Relaxed structures from a DFT study of an adlayer of N(CH3)2 on Ni/Si-terminated NiSi(111)

They can include metastable forms and reference structures, such as a clean host or a free molecule. Learned potentials proposed many of the starting structures, and made any amorphous part.

A slab (C8H24N4Ni42Si48), relaxed in rev-vdW-DF2 with the first 51 atoms held:
126
Lattice="12.2077 0 0 -3.6401 9.4845 0 0 0 25" pbc="T T F"
Si 10.925 0.632 6
Si 5.643 3.794 6
Si 0.36 6.955 6
Ni 10.224 2.833 6.214
Ni 4.942 5.995 6.214
Ni -0.341 9.156 6.214
Si 5.426 0.475 6.349
Si 0.144 3.637 6.349
Si 7.069 6.798 6.349
Si 1.746 1.488 6.425
Si 8.671 4.65 6.425
Si 3.389 7.811 6.425
Ni 3.874 2.291 6.56
Ni -1.409 5.453 6.56
Ni 5.516 8.614 6.56
Si 8.455 1.331 6.774
Si 3.172 4.492 6.774
Si -2.11 7.654 6.774
Ni 6.365 2.25 7.511
Ni 1.083 5.412 7.511
Ni 8.008 8.573 7.511
Ni -0.119 1.743 7.78
Ni 6.806 4.905 7.78
Ni 1.523 8.066 7.78
Si 9.998 2.662 8.517
Si 4.716 5.824 8.517
Si -0.567 8.985 8.517
Ni 2.372 1.702 8.731
Ni 9.297 4.863 8.731
Ni 4.015 8.025 8.731
Si 6.102 0.357 8.942
Si 4.499 2.505 8.866
Si 0.82 3.518 8.942
Si -0.783 5.667 8.866
Si 7.745 6.68 8.942
Si 6.142 8.828 8.866
Ni 8.229 1.16 9.077
Ni 2.947 4.321 9.077
Ni -2.336 7.483 9.077
Si 0.603 0.2 9.291
Si 7.528 3.361 9.291
Si 2.246 6.522 9.291
Ni 10.721 1.119 10.028
Ni 5.438 4.28 10.028
Ni 0.156 7.441 10.028
Ni 4.236 0.612 10.296
Ni -1.046 3.773 10.296
Ni 5.879 6.934 10.296
Si 2.147 1.531 11.033
Si 9.072 4.692 11.033
Si 3.789 7.854 11.033
Ni 6.718 0.565 11.249
Ni 1.43 3.732 11.242
Ni 8.338 6.892 11.264
Si 3.585 4.523 11.424
Si -1.71 7.674 11.426
Si 8.87 1.357 11.456
Si 5.169 2.384 11.479
Ni 7.325 3.146 11.544
Si -0.123 5.545 11.454
Si 6.784 8.716 11.453
Ni 0.387 0.007 11.571
Ni 2.03 6.331 11.561
Si -0.325 2.22 11.762
Si 6.588 5.366 11.774
Si 1.333 8.542 11.754
Ni 4.472 6.329 12.631
Ni -0.779 9.461 12.577
Ni 9.727 3.102 12.744
Ni 3.273 2.603 12.848
Ni -2.014 5.776 12.833
Ni 4.92 8.989 12.897
Si 6.513 0.295 13.626
Si 1.219 3.414 13.606
Ni 0.456 5.68 13.64
Si 8.148 6.557 13.622
Ni 7.428 8.796 13.623
Ni 5.72 2.53 13.698
Si 0.957 0.047 13.945
Ni -0.484 1.825 13.917
Si 7.786 3.385 13.852
Ni 6.343 5.084 13.95
Si 2.55 6.403 13.894
Ni 1.127 8.191 13.923
Si 4.188 4.371 13.975
Si -1.064 7.538 14.001
Si 4.128 0.954 14.323
Si 9.569 1.045 14.292
Si -1.108 4.137 14.3
Si 5.796 7.363 14.308
H 7.163 0.646 16.014
N 3.75 1 16.024
N 9.229 1.09 16.01
H 2.855 2.905 15.985
N -1.299 4.329 16.025
H 8.83 4.697 15.99
N 5.599 7.204 16.038
H 3.499 7.401 16.114
H 11.287 1.301 16.444
H 0.746 4.004 16.432
H 7.675 7.296 16.406
H 1.057 8.641 16.415
C 9.712 4.892 16.618
C 7.94 1.068 16.668
C 3.071 2.093 16.693
H 9.802 5.993 16.748
C 4.331 7.012 16.718
C -0.145 4.439 16.904
H 4.132 5.943 16.939
C 6.741 7.043 16.927
C 0.479 9.418 16.94
C 10.314 1.299 16.96
H 7.6 2.082 16.968
H 2.111 1.756 17.133
H 0.081 5.497 17.147
H 6.818 6.005 17.307
H -0.417 8.932 17.375
H 10.21 2.26 17.494
H 3.696 2.505 17.51
H 7.992 0.445 17.58
H 9.529 4.452 17.617
H 10.319 0.488 17.713
H 4.334 7.56 17.678
H 4.732 0.33 17.774
H 6.641 7.716 17.799
H -0.333 3.902 17.853

A slab (C10H30N5Ni42Si48), relaxed in rev-vdW-DF2 with the first 51 atoms held:
135
Lattice="12.2077 0 0 -3.6401 9.4845 0 0 0 25" pbc="T T F"
Si 10.925 0.632 6
Si 5.643 3.794 6
Si 0.36 6.955 6
Ni 10.224 2.833 6.214
Ni 4.942 5.995 6.214
Ni -0.341 9.156 6.214
Si 5.426 0.475 6.349
Si 0.144 3.637 6.349
Si 7.069 6.798 6.349
Si 1.746 1.488 6.425
Si 8.671 4.65 6.425
Si 3.389 7.811 6.425
Ni 3.874 2.291 6.56
Ni -1.409 5.453 6.56
Ni 5.516 8.614 6.56
Si 8.455 1.331 6.774
Si 3.172 4.492 6.774
Si -2.11 7.654 6.774
Ni 6.365 2.25 7.511
Ni 1.083 5.412 7.511
Ni 8.008 8.573 7.511
Ni -0.119 1.743 7.78
Ni 6.806 4.905 7.78
Ni 1.523 8.066 7.78
Si 9.998 2.662 8.517
Si 4.716 5.824 8.517
Si -0.567 8.985 8.517
Ni 2.372 1.702 8.731
Ni 9.297 4.863 8.731
Ni 4.015 8.025 8.731
Si 6.102 0.357 8.942
Si 4.499 2.505 8.866
Si 0.82 3.518 8.942
Si -0.783 5.667 8.866
Si 7.745 6.68 8.942
Si 6.142 8.828 8.866
Ni 8.229 1.16 9.077
Ni 2.947 4.321 9.077
Ni -2.336 7.483 9.077
Si 0.603 0.2 9.291
Si 7.528 3.361 9.291
Si 2.246 6.522 9.291
Ni 10.721 1.119 10.028
Ni 5.438 4.28 10.028
Ni 0.156 7.441 10.028
Ni 4.236 0.612 10.296
Ni -1.046 3.773 10.296
Ni 5.879 6.934 10.296
Si 2.147 1.531 11.033
Si 9.072 4.692 11.033
Si 3.789 7.854 11.033
Ni 1.426 3.736 11.229
Ni 6.716 0.567 11.256
Ni 8.346 6.893 11.271
Si 3.584 4.522 11.422
Si -0.139 5.554 11.445
Si -1.703 7.676 11.446
Si 8.869 1.355 11.454
Si 5.169 2.385 11.466
Ni 7.324 3.151 11.544
Si 6.781 8.714 11.459
Ni -3.25 9.468 11.531
Ni 2.029 6.33 11.556
Si -0.321 2.211 11.746
Si 6.597 5.37 11.763
Si 1.333 8.545 11.759
Ni 4.482 6.32 12.616
Ni 9.731 3.114 12.731
Ni -0.805 9.428 12.696
Ni 3.274 2.61 12.827
Ni -1.998 5.821 12.884
Ni 4.928 8.98 12.91
Si 6.516 0.291 13.641
Si 1.232 3.438 13.573
Ni 0.483 5.681 13.614
Si 8.158 6.571 13.636
Ni 7.424 8.82 13.629
Ni 5.738 2.532 13.671
Si 0.911 0.221 13.809
Si 7.805 3.384 13.84
Ni -0.528 1.909 13.9
Ni 6.358 5.072 13.928
Si 2.568 6.403 13.896
Ni 1.157 8.188 13.918
Si 4.195 4.364 13.986
Si 4.145 0.981 14.319
Si 9.555 1.09 14.277
Si -1.092 4.184 14.295
Si 5.805 7.335 14.315
Si -1.019 7.428 14.271
H 1.852 1.966 15.855
N 9.337 1.147 16.018
N 3.792 1.161 16.035
H 7.304 1.65 16.041
N -1.21 4.142 16.032
N 5.52 7.154 16.04
N -1.314 7.492 16.009
H 8.857 8.049 16.042
H 8.892 4.257 16.086
H 3.56 7.931 16.055
H 0.877 4.15 16.342
H 11.368 0.7 16.378
H 7.436 6.357 16.444
H 0.671 6.905 16.446
C 2.732 2.03 16.509
H 3.056 3.096 16.552
C 4.209 7.274 16.649
H 5.616 0.343 16.691
C 8.095 1.333 16.729
H 3.707 6.285 16.744
C -2.457 8.081 16.678
C 9.761 4.359 16.754
C 10.414 0.767 16.918
C -0.054 3.981 16.902
C 6.45 6.451 16.916
C -0.195 7.376 16.934
C 4.873 1.086 17.005
H -2.273 9.139 16.954
H 5.378 2.064 17.14
H 7.775 0.404 17.237
H 6.09 5.429 17.151
H 9.736 5.375 17.19
H 0.114 8.362 17.318
H -0.017 2.972 17.352
H 6.572 9.27 17.39
H 2.429 1.731 17.529
H 8.19 2.111 17.512
H 9.654 3.631 17.576
H -2.675 7.533 17.616
H 10.523 1.512 17.729
H -0.087 4.714 17.725
H 4.302 7.695 17.668
H -0.492 6.76 17.803
H 6.566 7 17.87
H 4.475 0.779 17.99

A slab (C10H30N5Ni42Si48), relaxed in rev-vdW-DF2 with the first 51 atoms held:
135
Lattice="12.2077 0 0 -3.6401 9.4845 0 0 0 25" pbc="T T F"
Si 10.925 0.632 6
Si 5.643 3.794 6
Si 0.36 6.955 6
Ni 10.224 2.833 6.214
Ni 4.942 5.995 6.214
Ni -0.341 9.156 6.214
Si 5.426 0.475 6.349
Si 0.144 3.637 6.349
Si 7.069 6.798 6.349
Si 1.746 1.488 6.425
Si 8.671 4.65 6.425
Si 3.389 7.811 6.425
Ni 3.874 2.291 6.56
Ni -1.409 5.453 6.56
Ni 5.516 8.614 6.56
Si 8.455 1.331 6.774
Si 3.172 4.492 6.774
Si -2.11 7.654 6.774
Ni 6.365 2.25 7.511
Ni 1.083 5.412 7.511
Ni 8.008 8.573 7.511
Ni -0.119 1.743 7.78
Ni 6.806 4.905 7.78
Ni 1.523 8.066 7.78
Si 9.998 2.662 8.517
Si 4.716 5.824 8.517
Si -0.567 8.985 8.517
Ni 2.372 1.702 8.731
Ni 9.297 4.863 8.731
Ni 4.015 8.025 8.731
Si 6.102 0.357 8.942
Si 4.499 2.505 8.866
Si 0.82 3.518 8.942
Si -0.783 5.667 8.866
Si 7.745 6.68 8.942
Si 6.142 8.828 8.866
Ni 8.229 1.16 9.077
Ni 2.947 4.321 9.077
Ni -2.336 7.483 9.077
Si 0.603 0.2 9.291
Si 7.528 3.361 9.291
Si 2.246 6.522 9.291
Ni 10.721 1.119 10.028
Ni 5.438 4.28 10.028
Ni 0.156 7.441 10.028
Ni 4.236 0.612 10.296
Ni -1.046 3.773 10.296
Ni 5.879 6.934 10.296
Si 2.147 1.531 11.033
Si 9.072 4.692 11.033
Si 3.789 7.854 11.033
Ni 1.426 3.736 11.228
Ni 6.716 0.567 11.256
Ni 8.346 6.893 11.271
Si 3.584 4.522 11.421
Si -0.139 5.554 11.445
Si -1.703 7.677 11.446
Si 8.869 1.356 11.454
Si 5.169 2.385 11.466
Ni 7.324 3.151 11.544
Si 6.781 8.714 11.459
Ni -3.25 9.468 11.531
Ni 2.028 6.33 11.556
Si -0.321 2.211 11.746
Si 6.597 5.37 11.763
Si 1.333 8.545 11.76
Ni 4.481 6.32 12.615
Ni 9.731 3.114 12.732
Ni -0.805 9.429 12.696
Ni 3.274 2.611 12.826
Ni -1.999 5.822 12.884
Ni 4.927 8.98 12.911
Si 6.515 0.292 13.641
Si 1.232 3.439 13.572
Ni 0.483 5.682 13.614
Si 8.157 6.572 13.636
Ni 7.424 8.82 13.629
Ni 5.737 2.533 13.671
Si 0.91 0.222 13.809
Si 7.805 3.386 13.84
Ni -0.528 1.911 13.901
Ni 6.357 5.072 13.928
Si 2.568 6.404 13.896
Ni 1.156 8.189 13.918
Si 4.194 4.365 13.986
Si 4.143 0.983 14.319
Si 9.554 1.091 14.277
Si -1.091 4.185 14.295
Si 5.804 7.336 14.316
Si -1.019 7.428 14.273
H 1.846 1.96 15.855
N 9.338 1.148 16.018
N 3.791 1.165 16.034
H 7.306 1.652 16.042
N -1.208 4.141 16.032
N 5.516 7.158 16.04
N -1.317 7.494 16.009
H 8.848 8.028 16.039
H 8.893 4.244 16.091
H 3.563 7.953 16.052
H 0.879 4.155 16.336
H 11.369 0.699 16.374
H 7.423 6.339 16.446
C 2.726 2.028 16.508
H 0.676 6.937 16.451
H 3.044 3.095 16.551
C 4.206 7.29 16.647
H 5.619 0.358 16.692
C 8.099 1.342 16.731
H 3.695 6.307 16.743
C -2.467 8.073 16.675
C 9.764 4.361 16.754
C 10.417 0.772 16.918
C -0.05 3.995 16.901
C 6.439 6.447 16.918
C -0.197 7.398 16.936
H -2.295 9.136 16.945
C 4.874 1.1 17.003
H 5.375 2.081 17.131
H 7.779 0.419 17.25
H 6.067 5.431 17.158
H 9.734 5.383 17.177
H 0.097 8.39 17.316
H -0.012 2.993 17.366
H 6.574 9.278 17.396
H 2.425 1.728 17.529
H 8.196 2.128 17.505
H 9.664 3.644 17.586
H -2.679 7.529 17.617
H 10.531 1.522 17.723
H -0.081 4.74 17.713
H 4.301 7.712 17.666
H -0.486 6.781 17.808
H 6.562 6.998 17.87
H 4.479 0.797 17.99

A slab (C10H30N5Ni42Si48), relaxed in rev-vdW-DF2 with the first 51 atoms held:
135
Lattice="12.2077 0 0 -3.6401 9.4845 0 0 0 25" pbc="T T F"
Si 10.925 0.632 6
Si 5.643 3.794 6
Si 0.36 6.955 6
Ni 10.224 2.833 6.214
Ni 4.942 5.995 6.214
Ni -0.341 9.156 6.214
Si 5.426 0.475 6.349
Si 0.144 3.637 6.349
Si 7.069 6.798 6.349
Si 1.746 1.488 6.425
Si 8.671 4.65 6.425
Si 3.389 7.811 6.425
Ni 3.874 2.291 6.56
Ni -1.409 5.453 6.56
Ni 5.516 8.614 6.56
Si 8.455 1.331 6.774
Si 3.172 4.492 6.774
Si -2.11 7.654 6.774
Ni 6.365 2.25 7.511
Ni 1.083 5.412 7.511
Ni 8.008 8.573 7.511
Ni -0.119 1.743 7.78
Ni 6.806 4.905 7.78
Ni 1.523 8.066 7.78
Si 9.998 2.662 8.517
Si 4.716 5.824 8.517
Si -0.567 8.985 8.517
Ni 2.372 1.702 8.731
Ni 9.297 4.863 8.731
Ni 4.015 8.025 8.731
Si 6.102 0.357 8.942
Si 4.499 2.505 8.866
Si 0.82 3.518 8.942
Si -0.783 5.667 8.866
Si 7.745 6.68 8.942
Si 6.142 8.828 8.866
Ni 8.229 1.16 9.077
Ni 2.947 4.321 9.077
Ni -2.336 7.483 9.077
Si 0.603 0.2 9.291
Si 7.528 3.361 9.291
Si 2.246 6.522 9.291
Ni 10.721 1.119 10.028
Ni 5.438 4.28 10.028
Ni 0.156 7.441 10.028
Ni 4.236 0.612 10.296
Ni -1.046 3.773 10.296
Ni 5.879 6.934 10.296
Si 2.147 1.531 11.033
Si 9.072 4.692 11.033
Si 3.789 7.854 11.033
Ni 1.425 3.719 11.227
Ni 8.375 6.896 11.197
Ni 6.719 0.591 11.261
Si 8.867 1.406 11.415
Si 5.177 2.398 11.406
Si 3.571 4.532 11.408
Si -1.688 7.678 11.442
Si -0.145 5.548 11.475
Si 6.808 8.71 11.451
Ni -3.245 9.452 11.524
Ni 7.326 3.221 11.613
Ni 2.016 6.333 11.582
Si 1.325 8.55 11.746
Si -0.363 2.203 11.817
Si 6.612 5.408 11.781
Ni 4.495 6.316 12.643
Ni 9.713 3.206 12.706
Ni 3.303 2.572 12.834
Ni 4.93 8.928 12.812
Ni -0.84 9.419 12.758
Ni -2.025 5.855 12.924
Si 1.26 3.442 13.54
Si 8.159 6.77 13.524
Si 6.55 0.235 13.626
Ni 5.767 2.465 13.579
Ni 0.463 5.679 13.683
Ni 7.358 8.914 13.684
Si 0.853 0.329 13.786
Si 9.461 1.208 13.939
Si 4.245 4.336 13.915
Si 2.577 6.371 13.933
Ni 1.178 8.155 13.896
Ni 6.409 5.074 13.975
Ni -0.574 2.004 14.056
Si 7.847 3.166 14.087
Si -1.013 7.511 14.247
Si 4.22 0.937 14.309
Si -1.113 4.209 14.292
Si 5.785 7.336 14.352
N 7.441 4.248 15.58
H 9.065 5.625 15.666
N -0.943 3.342 15.891
N 4.067 1.057 16.05
H 2.849 2.76 16.013
N -1.272 7.629 15.997
H 5.966 2.806 16.08
H 1.061 4.006 16.129
N 5.489 7.461 16.077
H 9.296 2.61 16.228
H -2.417 9.398 16.156
C 8.257 5.239 16.3
H 4.227 5.779 16.26
H 0.167 6.14 16.334
H 6.776 9.106 16.316
H 1.636 8.853 16.412
C 6.604 3.55 16.576
H 7.61 6.083 16.599
C 3.36 2.113 16.738
C 0.266 3.514 16.704
C -2.209 8.469 16.711
C 10.24 2.768 16.762
C 4.495 6.695 16.807
C 5.939 8.616 16.834
C -0.635 6.663 16.874
H 9.023 7.971 16.891
C 4.838 0.222 16.951
H 0.618 2.526 17.039
H 3.566 7.279 16.974
H 5.128 9.365 16.965
H 10.589 1.792 17.141
H 5.966 4.277 17.105
H 8.691 4.802 17.214
H 4.046 2.743 17.34
H 7.242 3.038 17.324
H -1.348 5.91 17.264
H 5.662 0.793 17.431
H 2.607 1.696 17.434
H 10.064 3.418 17.639
H 0.051 4.125 17.6
H -0.183 7.173 17.747
H -1.788 8.75 17.694
H 4.889 6.402 17.8
H 6.278 8.306 17.843
H 0.557 9.31 17.76

A slab (C10H30N5Ni42Si48), relaxed in rev-vdW-DF2 with the first 51 atoms held:
135
Lattice="12.2077 0 0 -3.6401 9.4845 0 0 0 25" pbc="T T F"
Si 10.925 0.632 6
Si 5.643 3.794 6
Si 0.36 6.955 6
Ni 10.224 2.833 6.214
Ni 4.942 5.995 6.214
Ni -0.341 9.156 6.214
Si 5.426 0.475 6.349
Si 0.144 3.637 6.349
Si 7.069 6.798 6.349
Si 1.746 1.488 6.425
Si 8.671 4.65 6.425
Si 3.389 7.811 6.425
Ni 3.874 2.291 6.56
Ni -1.409 5.453 6.56
Ni 5.516 8.614 6.56
Si 8.455 1.331 6.774
Si 3.172 4.492 6.774
Si -2.11 7.654 6.774
Ni 6.365 2.25 7.511
Ni 1.083 5.412 7.511
Ni 8.008 8.573 7.511
Ni -0.119 1.743 7.78
Ni 6.806 4.905 7.78
Ni 1.523 8.066 7.78
Si 9.998 2.662 8.517
Si 4.716 5.824 8.517
Si -0.567 8.985 8.517
Ni 2.372 1.702 8.731
Ni 9.297 4.863 8.731
Ni 4.015 8.025 8.731
Si 6.102 0.357 8.942
Si 4.499 2.505 8.866
Si 0.82 3.518 8.942
Si -0.783 5.667 8.866
Si 7.745 6.68 8.942
Si 6.142 8.828 8.866
Ni 8.229 1.16 9.077
Ni 2.947 4.321 9.077
Ni -2.336 7.483 9.077
Si 0.603 0.2 9.291
Si 7.528 3.361 9.291
Si 2.246 6.522 9.291
Ni 10.721 1.119 10.028
Ni 5.438 4.28 10.028
Ni 0.156 7.441 10.028
Ni 4.236 0.612 10.296
Ni -1.046 3.773 10.296
Ni 5.879 6.934 10.296
Si 2.147 1.531 11.033
Si 9.072 4.692 11.033
Si 3.789 7.854 11.033
Ni 1.426 3.736 11.229
Ni 6.716 0.567 11.256
Ni 8.346 6.893 11.271
Si 3.584 4.522 11.421
Si -0.139 5.554 11.445
Si -1.703 7.676 11.446
Si 8.869 1.355 11.454
Si 5.169 2.385 11.466
Ni 7.324 3.151 11.544
Si 6.781 8.714 11.459
Ni -3.25 9.468 11.531
Ni 2.028 6.33 11.556
Si -0.321 2.211 11.746
Si 6.597 5.37 11.763
Si 1.333 8.545 11.759
Ni 4.481 6.32 12.616
Ni 9.731 3.114 12.731
Ni -0.805 9.428 12.696
Ni 3.274 2.61 12.827
Ni -1.999 5.821 12.884
Ni 4.928 8.98 12.91
Si 6.516 0.291 13.641
Si 1.232 3.438 13.573
Ni 0.483 5.681 13.614
Si 8.158 6.571 13.636
Ni 7.424 8.82 13.629
Ni 5.737 2.532 13.671
Si 0.911 0.221 13.809
Si 7.805 3.385 13.84
Ni -0.528 1.909 13.901
Ni 6.358 5.072 13.928
Si 2.568 6.403 13.896
Ni 1.157 8.188 13.918
Si 4.194 4.365 13.986
Si 4.144 0.982 14.32
Si 9.555 1.09 14.277
Si -1.092 4.184 14.295
Si 5.804 7.335 14.316
Si -1.019 7.428 14.271
H 1.853 1.969 15.855
N 9.336 1.147 16.018
N 3.792 1.162 16.035
H 7.304 1.65 16.04
N -1.21 4.141 16.032
N 5.52 7.155 16.041
N -1.315 7.491 16.008
H 8.857 8.05 16.042
H 8.891 4.251 16.086
H 3.559 7.932 16.055
H 0.877 4.153 16.342
H 11.367 0.7 16.379
H 7.435 6.356 16.444
H 0.67 6.902 16.444
C 2.733 2.031 16.509
H 3.057 3.097 16.553
C 4.209 7.274 16.649
H 5.615 0.342 16.691
C 8.094 1.333 16.729
H 3.707 6.286 16.744
C -2.457 8.081 16.678
C 9.76 4.358 16.753
C 10.413 0.768 16.919
C -0.054 3.981 16.902
C 6.45 6.452 16.916
C -0.194 7.375 16.933
C 4.872 1.085 17.005
H -2.272 9.14 16.954
H 5.377 2.063 17.141
H 7.774 0.405 17.238
H 6.089 5.431 17.154
H 9.732 5.376 17.186
H -0.015 2.972 17.35
H 0.115 8.361 17.317
H 6.571 9.271 17.391
H 2.429 1.732 17.529
H 8.189 2.112 17.511
H 9.654 3.632 17.578
H -2.675 7.534 17.616
H 10.522 1.513 17.73
H -0.089 4.713 17.726
H 4.301 7.695 17.668
H -0.492 6.759 17.803
H 6.567 7.003 17.87
H 4.474 0.778 17.99

A slab (C12H36N6Ni42Si48), relaxed in rev-vdW-DF2 with the first 51 atoms held:
144
Lattice="12.2077 0 0 -3.6401 9.4845 0 0 0 25" pbc="T T F"
Si 10.925 0.632 6
Si 5.643 3.794 6
Si 0.36 6.955 6
Ni 10.224 2.833 6.214
Ni 4.942 5.995 6.214
Ni -0.341 9.156 6.214
Si 5.426 0.475 6.349
Si 0.144 3.637 6.349
Si 7.069 6.798 6.349
Si 1.746 1.488 6.425
Si 8.671 4.65 6.425
Si 3.389 7.811 6.425
Ni 3.874 2.291 6.56
Ni -1.409 5.453 6.56
Ni 5.516 8.614 6.56
Si 8.455 1.331 6.774
Si 3.172 4.492 6.774
Si -2.11 7.654 6.774
Ni 6.365 2.25 7.511
Ni 1.083 5.412 7.511
Ni 8.008 8.573 7.511
Ni -0.119 1.743 7.78
Ni 6.806 4.905 7.78
Ni 1.523 8.066 7.78
Si 9.998 2.662 8.517
Si 4.716 5.824 8.517
Si -0.567 8.985 8.517
Ni 2.372 1.702 8.731
Ni 9.297 4.863 8.731
Ni 4.015 8.025 8.731
Si 6.102 0.357 8.942
Si 4.499 2.505 8.866
Si 0.82 3.518 8.942
Si -0.783 5.667 8.866
Si 7.745 6.68 8.942
Si 6.142 8.828 8.866
Ni 8.229 1.16 9.077
Ni 2.947 4.321 9.077
Ni -2.336 7.483 9.077
Si 0.603 0.2 9.291
Si 7.528 3.361 9.291
Si 2.246 6.522 9.291
Ni 10.721 1.119 10.028
Ni 5.438 4.28 10.028
Ni 0.156 7.441 10.028
Ni 4.236 0.612 10.296
Ni -1.046 3.773 10.296
Ni 5.879 6.934 10.296
Si 2.147 1.531 11.033
Si 9.072 4.692 11.033
Si 3.789 7.854 11.033
Ni 6.729 0.585 11.249
Ni 1.446 3.746 11.251
Ni 8.371 6.907 11.252
Si 8.871 1.389 11.437
Si 5.197 2.387 11.433
Si 3.588 4.55 11.438
Si -0.085 5.549 11.433
Si -1.694 7.712 11.438
Si 6.841 8.711 11.434
Ni 0.415 0.032 11.561
Ni 7.339 3.193 11.561
Ni 2.057 6.354 11.561
Si -0.33 2.226 11.749
Si 6.595 5.388 11.749
Si 1.313 8.549 11.748
Ni 9.715 3.153 12.712
Ni 4.436 6.314 12.707
Ni -0.846 9.476 12.709
Ni 3.319 2.568 12.805
Ni -1.964 5.729 12.805
Ni 4.962 8.891 12.804
Si 6.588 0.279 13.607
Ni 5.789 2.511 13.641
Si 1.303 3.437 13.609
Ni 0.504 5.67 13.641
Si 8.228 6.598 13.61
Ni 7.432 8.831 13.642
Si 9.552 1.169 13.924
Ni -0.41 1.786 13.889
Si 4.266 4.334 13.926
Ni 6.51 4.952 13.889
Si -1.013 7.494 13.923
Ni 1.234 8.109 13.888
Si 4.257 0.909 14.244
Si -1.029 4.07 14.246
Si 5.895 7.235 14.245
Si 7.838 2.96 14.472
Si 2.549 6.106 14.484
Si -2.729 9.272 14.481
H 2.261 2.165 15.885
H 9.193 5.344 15.885
H 3.883 8.479 15.876
N 4.07 1.099 15.974
N -1.216 4.26 15.975
N 5.699 7.428 15.973
N 7.924 3.099 16.23
N 2.63 6.247 16.241
N -2.64 9.409 16.238
H 11.644 1.328 16.34
H 6.376 4.521 16.32
H 1.079 7.665 16.328
H 5.949 0.254 16.413
H 0.657 3.403 16.413
H 7.588 6.607 16.423
H 5.271 9.439 16.449
H 9.58 1.841 16.542
C 3.179 2.121 16.484
H 3.66 3.113 16.455
C 10.107 5.286 16.489
H -1.609 6.273 16.47
H -0.972 8.164 16.542
C 4.798 8.443 16.479
H 4.299 5.005 16.555
C 5.173 0.865 16.888
C -0.118 4.011 16.892
C 6.794 7.195 16.898
C 0.12 0.78 17.007
C 7.045 3.963 16.993
C 1.747 7.108 17.003
C 8.809 2.37 17.114
C 3.522 5.526 17.126
C -1.744 8.687 17.118
H 5.635 1.814 17.202
H 0.346 4.955 17.219
H 7.233 8.146 17.236
H 2.91 1.91 17.536
H 9.832 5.07 17.537
H 4.527 8.232 17.529
H 0.698 1.509 17.599
H 7.625 4.683 17.593
H 2.325 7.83 17.605
H 11.72 0.199 17.728
H 8.243 1.637 17.724
H 6.421 3.387 17.704
H 2.962 4.787 17.736
H 1.124 6.531 17.713
H -2.302 7.95 17.731
H 4.82 0.342 17.798
H 9.319 3.054 17.817
H -0.477 3.48 17.794
H 4.024 6.215 17.83
H 6.439 6.649 17.794
H -1.235 9.375 17.818
